Relaxed surfaces of Ga3Pt5 (Cmmm)

Miller indices refer to the conventional cell with roughly a = 8.1 Å, b = 7.5 Å, c = 4.0 Å. A slab's termination, or an adsorbate's site, needn't be the most stable one. Unless it was free, the lattice is the bulk crystal's, which may come from another functional.

A (100) slab (18 Ga and 30 Pt atoms), relaxed in r2SCAN:
48
Lattice="7.4934 0 0 0 7.9354 0 0 0 26.2285" pbc="T T F"
Pt 1.519 0 7.321
Pt 5.975 0 7.321
Ga 0 1.986 7.418
Ga 0 5.949 7.418
Ga 3.747 0 8.431
Pt 0 3.968 8.838
Ga 3.747 3.968 8.756
Pt 2.188 2.031 9.138
Pt 5.306 2.031 9.138
Pt 2.188 5.904 9.138
Pt 5.306 5.904 9.138
Pt 0 0 9.509
Ga 0 2.092 10.84
Ga 0 5.843 10.84
Pt 1.725 3.968 11.102
Pt 5.769 3.968 11.102
Pt 2.067 0 11.192
Pt 5.427 0 11.192
Ga 3.747 1.981 11.266
Ga 3.747 5.955 11.266
Pt 3.747 3.968 12.894
Ga 0 0 12.98
Pt 1.578 1.984 13.114
Pt 5.915 1.984 13.114
Pt 1.578 5.952 13.114
Pt 5.915 5.952 13.114
Ga 0 3.968 13.249
Pt 3.747 0 13.335
Ga 3.747 1.987 14.963
Pt 2.067 3.968 15.036
Pt 5.427 3.968 15.036
Ga 3.747 5.948 14.963
Pt 1.725 0 15.126
Pt 5.769 0 15.126
Ga 0 1.876 15.389
Ga 0 6.06 15.389
Pt 0 3.968 16.719
Pt 2.188 1.936 17.091
Pt 5.306 1.936 17.091
Pt 2.188 5.999 17.091
Pt 5.306 5.999 17.091
Pt 0 0 17.39
Ga 3.747 0 17.472
Ga 3.747 3.968 17.798
Ga 0 1.982 18.81
Ga 0 5.954 18.81
Pt 1.519 3.968 18.908
Pt 5.975 3.968 18.908

A (310) slab (30 Ga and 50 Pt atoms), relaxed in r2SCAN:
80
Lattice="7.9354 0 0 0 11.9315 0 0 0 26.7895" pbc="T T F"
Pt 0 1.142 7.364
Pt 3.968 7.004 7.366
Ga 3.968 9.524 7.869
Ga 2.274 1.788 7.994
Ga 5.662 1.788 7.994
Ga 2.022 5.449 7.969
Ga 5.913 5.449 7.969
Ga 0 9.433 8.058
Pt 1.958 11.029 8.094
Pt 5.977 11.029 8.094
Pt 0 3.788 8.235
Pt 3.968 3.594 8.431
Pt 1.983 8.227 8.968
Pt 5.952 8.227 8.968
Pt 3.968 0.515 9.429
Pt 0 6.199 9.455
Pt 0 0.159 9.704
Pt 3.968 6.123 9.795
Pt 1.943 4.175 10.329
Pt 5.992 4.175 10.329
Ga 0 2.571 10.532
Ga 1.983 10.366 10.509
Ga 5.953 10.366 10.509
Ga 3.968 2.63 10.798
Pt 0 8.509 11.018
Pt 3.968 8.543 11.046
Ga 1.915 6.731 11.209
Ga 6.021 6.731 11.209
Pt 1.962 1.213 11.425
Pt 5.973 1.213 11.425
Pt 3.968 11.122 11.912
Pt 3.968 4.87 12.128
Pt 0 11.05 12.101
Pt 0 4.869 12.169
Ga 1.951 3.368 13.043
Ga 5.984 3.368 13.043
Pt 1.968 9.1 13.04
Pt 5.967 9.1 13.04
Pt 0 1.586 13.418
Pt 3.968 1.598 13.371
Ga 0 7.543 13.408
Ga 3.968 7.573 13.381
Pt 1.999 6.016 13.749
Pt 5.936 6.016 13.749
Ga 2.017 11.748 13.746
Ga 5.919 11.748 13.746
Pt 3.968 10.247 14.621
Pt 3.968 4.067 14.689
Pt 0 10.246 14.662
Pt 0 3.994 14.878
Pt 2.005 1.972 15.365
Pt 5.93 1.972 15.365
Ga 2.053 8.386 15.581
Ga 5.883 8.386 15.581
Pt 0 6.574 15.744
Pt 3.968 6.608 15.772
Ga 0 0.555 15.992
Ga 3.968 0.614 16.258
Ga 1.985 4.75 16.281
Ga 5.95 4.75 16.281
Pt 2.025 10.942 16.46
Pt 5.911 10.942 16.46
Pt 0 8.993 16.994
Pt 3.968 3.026 17.085
Pt 3.968 8.917 17.335
Pt 0 2.67 17.36
Pt 1.985 6.889 17.821
Pt 5.951 6.889 17.821
Pt 0 11.522 18.358
Pt 3.968 11.328 18.555
Pt 2.009 4.087 18.695
Pt 5.926 4.087 18.695
Ga 3.968 5.683 18.731
Ga 1.694 1.397 18.796
Ga 6.241 1.397 18.796
Ga 1.945 9.667 18.821
Ga 5.99 9.667 18.821
Ga 0 5.593 18.92
Pt 3.968 2.043 19.425
Pt 0 8.112 19.424
